Relaxed surfaces of Pb2BiCu3O7 (Pmmm)

Miller indices refer to the conventional cell with roughly a = 3.8 Å, b = 3.9 Å, c = 11.7 Å. A slab's termination, or an adsorbate's site, needn't be the most stable one. Unless it was free, the lattice is the bulk crystal's, which may come from another functional.

A (001) slab (2 Bi, 6 Cu, 14 O and 4 Pb atoms), relaxed in r2SCAN with the first 10 atoms held:
26
Lattice="5.3853 0 0 -0.1873 5.382 0 0 0 24.2026" pbc="T T F"
O 2.693 0 11.116
O -0.094 2.691 11.116
Pb 0 0 11.317
Pb 2.599 2.691 11.317
Cu 2.693 0 13.288
Cu -0.094 2.691 13.288
O 1.299 1.346 13.533
O 3.898 4.037 13.533
O 3.992 1.346 13.614
O 1.206 4.037 13.614
Pb 0 0 7.374
O 2.693 0 7.399
O -0.094 2.691 7.399
Pb 2.599 2.691 7.374
O 1.299 1.346 9.178
O 3.898 4.037 9.178
Cu 2.693 0 9.255
Cu -0.094 2.691 9.255
Bi 0 0 15.173
Bi 2.599 2.691 15.173
O 3.992 1.346 16.526
O 1.206 4.037 16.526
O 1.299 1.346 16.572
O 3.898 4.037 16.572
Cu 2.693 0 16.86
Cu -0.094 2.691 16.86

A (011) slab (6 Bi, 18 Cu, 42 O and 12 Pb atoms, net moment 0.1 μB), relaxed in r2SCAN with the first 28 atoms held:
78
Lattice="7.4823 0 0 0 12.3381 0 0 0 26.7763" pbc="T T F"
O 1.871 4.345 11.549
O 5.612 4.345 11.549
O 0 11.954 12.026
O 3.741 11.954 12.026
Cu 1.871 12.263 12.128
Cu 5.612 12.263 12.128
Pb 0 6.285 12.191
Pb 3.741 6.285 12.191
O 1.871 1.987 12.81
O 5.612 1.987 12.81
O 1.871 8.389 12.887
O 5.612 8.389 12.887
Cu 1.871 3.737 13.388
Cu 5.612 3.737 13.388
Bi 0 9.906 13.388
Bi 3.741 9.906 13.388
O 1.871 11.423 13.89
O 5.612 11.423 13.89
O 1.871 5.486 13.967
O 5.612 5.486 13.967
Pb 0 1.189 14.586
Pb 3.741 1.189 14.586
Cu 1.871 7.549 14.649
Cu 5.612 7.549 14.649
O 0 7.858 14.751
O 3.741 7.858 14.751
O 1.871 3.129 15.227
O 5.612 3.129 15.227
Pb 3.41 3.957 7.27
Pb 7.407 3.592 7.501
O 7.414 1.351 8.027
O 4.877 5.411 8.101
O 2.072 5.667 8.056
O 3.67 1.521 8.153
Cu 1.809 1.316 8.511
Cu 5.505 1.35 8.528
Pb 3.607 7.36 8.589
O 1.723 3.379 8.985
O 5.941 3.342 9.142
O 1.879 9.897 9.403
O 5.611 9.888 9.395
Bi 3.71 11.127 9.743
Bi 7.433 11.09 9.723
Cu 5.421 4.987 9.783
Cu 1.874 5.065 9.769
O 1.944 0.517 10.3
O 5.682 0.501 10.291
O 5.14 6.724 10.339
O 2.141 6.768 10.424
Pb 3.348 2.383 10.986
Pb 7.135 2.382 11.022
Cu 5.607 8.83 10.975
Cu 1.858 8.863 10.992
O 3.735 9.319 11.128
O 7.472 9.31 11.154
Pb 0.003 4.813 15.591
Pb 3.746 5.086 15.605
O 3.743 10.845 16.141
O 0.002 11.682 16.077
O 2.173 0.758 16.231
O 5.321 0.76 16.225
Cu 1.837 11.304 16.24
Cu 5.649 11.304 16.239
O 1.661 9.503 16.283
O 5.823 9.503 16.283
O 1.977 6.93 16.571
O 5.506 6.93 16.571
Bi 3.742 8.72 16.866
Bi 0.001 8.152 17.022
Cu 1.952 2.348 17.051
Cu 5.533 2.347 17.051
O 0.001 5.76 17.795
Cu 1.887 5.509 17.87
Cu 5.597 5.509 17.87
O 1.99 3.646 18.306
O 5.493 3.646 18.306
O 3.742 5.683 18.43
Pb 3.742 3.833 19.663
